Relaxed surfaces of PrCr2Si2C (P4/mmm)

Miller indices refer to the conventional cell with roughly a = 4.0 Å, c = 5.3 Å. A slab's termination, or an adsorbate's site, needn't be the most stable one. Unless it was free, the lattice is the bulk crystal's, which may come from another functional.

A (001) slab (4 C, 8 Cr, 4 Pr and 8 Si atoms), relaxed in PBEsol:
24
Lattice="3.9567 0 0 0 7.9133 0 0 0 26.2584" pbc="T T F"
Pr 0 0 7.982
Si 1.978 2.013 8.983
Si 1.978 5.9 8.983
C 0 3.957 10.365
C 0 0 10.454
Cr 1.978 0 10.498
Cr 0 2.011 10.466
Cr 1.978 3.957 10.461
Cr 0 5.903 10.466
Si 1.978 1.979 11.865
Si 1.978 5.934 11.865
Pr 0 0 13.127
Pr 0 3.957 13.131
Si 1.978 1.978 14.393
Si 1.978 5.936 14.393
Cr 1.978 0 15.797
Cr 0 1.946 15.792
C 0 3.957 15.804
Cr 1.978 3.957 15.76
Cr 0 5.967 15.792
C 0 0 15.893
Si 1.978 1.943 17.275
Si 1.978 5.97 17.275
Pr 0 3.957 18.276

A (001) slab (2 C, 4 Cr, 2 Pr and 4 Si atoms, net moment 0.6 μB), relaxed in PBEsol with the first 6 atoms held:
12
Lattice="3.9567 0 0 0 3.9567 0 0 0 24.9965" pbc="T T F"
C 0 0 10.455
Cr 1.978 0 10.455
Cr 0 1.978 10.455
Si 1.978 1.978 11.867
Pr 0 0 13.129
Si 1.978 1.978 14.391
Pr 0 0 7.946
Si 1.978 1.978 8.99
C 0 0 15.823
Cr 1.978 0 15.808
Cr 0 1.978 15.808
Si 1.978 1.978 17.104

A (113) slab (14 C, 28 Cr, 14 Pr and 28 Si atoms, net moment 8.3 μB), relaxed in PBEsol:
84
Lattice="5.5956 0 0 0 19.906 0 0 0 26.0856" pbc="T T F"
C 0 0.053 7.58
Si 0 18.109 7.984
Si 2.798 8.324 8.151
Pr 2.798 5.273 8.639
Pr 0 15.246 8.581
Cr 1.437 0.149 8.711
Cr 4.159 0.149 8.711
Cr 1.316 10.101 8.684
Cr 4.28 10.101 8.684
Si 2.798 2.14 8.921
Si 0 12.121 8.883
C 2.798 18.832 9.139
C 0 8.924 9.245
Si 0 5.866 9.534
Si 2.798 15.844 9.508
Pr 0 2.859 10.023
Pr 2.798 12.839 10.011
Cr 1.387 7.788 10.064
Cr 4.209 7.788 10.064
Cr 1.432 17.798 10.051
Cr 4.164 17.798 10.051
Si 2.798 9.792 10.477
Si 0 19.76 10.534
C 0 16.608 10.722
C 2.798 6.623 10.795
Si 0 13.483 11.038
Si 2.798 3.508 11.078
Cr 1.393 15.45 11.524
Cr 4.203 15.45 11.524
Pr 2.798 0.524 11.608
Cr 1.398 5.467 11.562
Cr 4.197 5.467 11.562
Pr 0 10.46 11.563
Si 0 7.425 11.989
Si 2.798 17.398 11.98
C 2.798 14.249 12.223
C 0 4.269 12.262
Si 0 1.188 12.632
Si 2.798 11.145 12.587
Pr 2.798 8.109 13.043
Cr 1.396 13.09 13.015
Cr 4.199 13.09 13.015
Pr 0 18.062 13.043
Cr 1.396 3.128 13.07
Cr 4.199 3.128 13.07
Si 2.798 5.074 13.499
Si 0 15.03 13.453
C 0 11.95 13.823
C 2.798 1.969 13.863
Si 0 8.794 14.097
Si 2.798 18.726 14.106
Pr 0 5.759 14.523
Cr 1.398 10.752 14.524
Cr 4.197 10.752 14.524
Pr 2.798 15.694 14.478
Cr 1.393 0.768 14.561
Cr 4.203 0.768 14.561
Si 0 2.735 15.048
Si 2.798 12.711 15.008
C 2.798 9.595 15.291
C 0 19.516 15.364
Si 2.798 6.427 15.608
Si 0 16.364 15.551
Cr 1.387 8.43 16.021
Cr 4.209 8.43 16.021
Cr 1.432 18.327 16.034
Cr 4.164 18.327 16.034
Pr 2.798 3.38 16.074
Pr 0 13.359 16.063
Si 2.798 0.375 16.577
Si 0 10.352 16.552
C 0 7.294 16.84
C 2.798 17.292 16.947
Si 0 4.097 17.202
Si 2.798 14.078 17.165
Cr 1.316 6.117 17.402
Cr 4.28 6.117 17.402
Pr 2.798 10.945 17.446
Cr 1.437 16.07 17.375
Cr 4.159 16.07 17.375
Pr 0 0.972 17.504
Si 2.798 7.894 17.935
Si 0 18.015 18.102
C 0 16.165 18.506

A (103) slab (14 C, 28 Cr, 14 Pr and 28 Si atoms, net moment 16.5 μB), relaxed in PBEsol:
84
Lattice="7.9133 0 0 0 13.0196 0 0 0 26.9393" pbc="T T F"
Pr 0 5.919 7.927
Cr 0 12.169 8.037
Si 1.994 8.097 8.178
Si 5.92 8.097 8.178
C 0 10.42 8.466
C 3.957 10.501 8.618
Cr 2.057 10.456 8.692
Cr 5.856 10.456 8.692
Si 2.032 12.904 8.99
Si 5.881 12.904 8.99
Pr 0 2.23 9.442
Pr 3.957 2.267 9.449
Cr 0 8.712 9.429
Cr 3.957 8.658 9.46
Si 1.986 4.536 9.656
Si 5.927 4.536 9.656
C 0 6.888 10.227
C 3.957 6.858 10.171
Cr 1.995 6.888 10.266
Cr 5.919 6.888 10.266
Si 1.967 9.27 10.739
Si 5.947 9.27 10.739
Cr 3.957 5.126 11.023
Pr 0 11.593 11.047
Pr 3.957 11.61 11.019
Cr 0 5.103 11.056
Si 1.989 0.901 11.316
Si 5.925 0.901 11.316
C 0 3.281 11.781
Cr 1.99 3.297 11.819
C 3.957 3.296 11.808
Cr 5.924 3.297 11.819
Si 1.98 5.68 12.325
Si 5.934 5.68 12.325
Cr 0 1.479 12.623
Cr 3.957 1.481 12.643
Pr 0 8 12.675
Pr 3.957 8.006 12.687
Si 1.987 10.318 13.027
Si 5.926 10.318 13.027
C 0 12.708 13.466
Cr 1.978 12.709 13.47
C 3.957 12.71 13.473
Cr 5.935 12.709 13.47
Si 1.97 2.08 13.912
Si 5.944 2.08 13.912
Pr 0 4.393 14.252
Pr 3.957 4.398 14.264
Cr 0 10.917 14.297
Cr 3.957 10.919 14.316
Si 1.977 6.719 14.615
Si 5.936 6.719 14.615
C 0 9.102 15.131
Cr 1.967 9.102 15.12
Cr 5.946 9.102 15.12
C 3.957 9.118 15.159
Si 1.968 11.497 15.623
Si 5.945 11.497 15.623
Pr 0 0.788 15.92
Pr 3.957 0.806 15.892
Cr 0 7.272 15.916
Cr 3.957 7.295 15.884
Si 1.99 3.128 16.201
Si 5.923 3.128 16.201
Cr 1.962 5.51 16.674
C 3.957 5.511 16.712
Cr 5.951 5.51 16.674
C 0 5.54 16.768
Si 1.97 7.863 17.283
Si 5.943 7.863 17.283
Cr 0 3.74 17.479
Cr 3.957 3.687 17.51
Pr 0 10.132 17.49
Pr 3.957 10.169 17.497
Si 1.924 12.514 17.949
Si 5.989 12.514 17.949
Cr 1.899 1.942 18.247
Cr 6.014 1.942 18.247
C 0 1.897 18.321
C 3.957 1.979 18.473
Si 1.963 4.301 18.761
Si 5.95 4.301 18.761
Cr 3.957 0.229 18.903
Pr 3.957 6.479 19.012

A (102) slab (10 C, 20 Cr, 10 Pr and 20 Si atoms, net moment 11.5 μB), relaxed in PBEsol:
60
Lattice="7.9133 0 0 0 9.5517 0 0 0 26.6392" pbc="T T F"
Cr 0 9.31 8.052
Si 1.972 5.341 8.803
Si 5.942 5.341 8.803
C 0 7.658 8.773
Si 2.025 0.655 8.873
Si 5.888 0.655 8.873
Pr 0 3.049 8.897
Pr 3.957 3.104 8.904
C 3.957 7.786 8.895
Cr 2.046 7.752 8.999
Cr 5.867 7.752 8.999
Cr 0 6.12 10.004
Cr 3.957 6.131 10.006
Si 1.991 2.048 10.989
Si 5.922 2.048 10.989
C 0 4.453 11.056
Cr 1.974 4.482 11.127
C 3.957 4.488 11.073
Cr 5.939 4.482 11.127
Pr 0 9.264 11.12
Pr 3.957 9.278 11.086
Si 1.967 6.913 11.191
Si 5.946 6.913 11.191
Cr 0 2.835 12.2
Cr 3.957 2.848 12.199
C 0 1.208 13.316
Cr 1.978 1.216 13.32
C 3.957 1.223 13.323
Cr 5.935 1.216 13.32
Pr 0 5.987 13.321
Pr 3.957 5.996 13.318
Si 1.98 8.332 13.264
Si 5.934 8.332 13.264
Si 1.977 3.651 13.376
Si 5.936 3.651 13.376
Cr 0 9.135 14.44
Cr 3.957 9.148 14.439
Si 1.989 5.07 15.448
Si 5.924 5.07 15.448
Pr 3.957 2.718 15.519
Cr 1.983 7.501 15.512
Cr 5.931 7.501 15.512
Pr 0 2.704 15.553
C 0 7.495 15.566
C 3.957 7.529 15.583
Si 1.965 0.383 15.65
Si 5.948 0.383 15.65
Cr 0 5.852 16.633
Cr 3.957 5.863 16.635
Cr 1.911 4.231 17.64
Cr 6.003 4.231 17.64
C 0 4.197 17.744
Pr 0 8.879 17.735
Pr 3.957 8.934 17.742
Si 1.931 1.776 17.766
Si 5.982 1.776 17.766
Si 1.985 6.642 17.836
Si 5.928 6.642 17.836
C 3.957 4.324 17.866
Cr 3.957 2.673 18.587
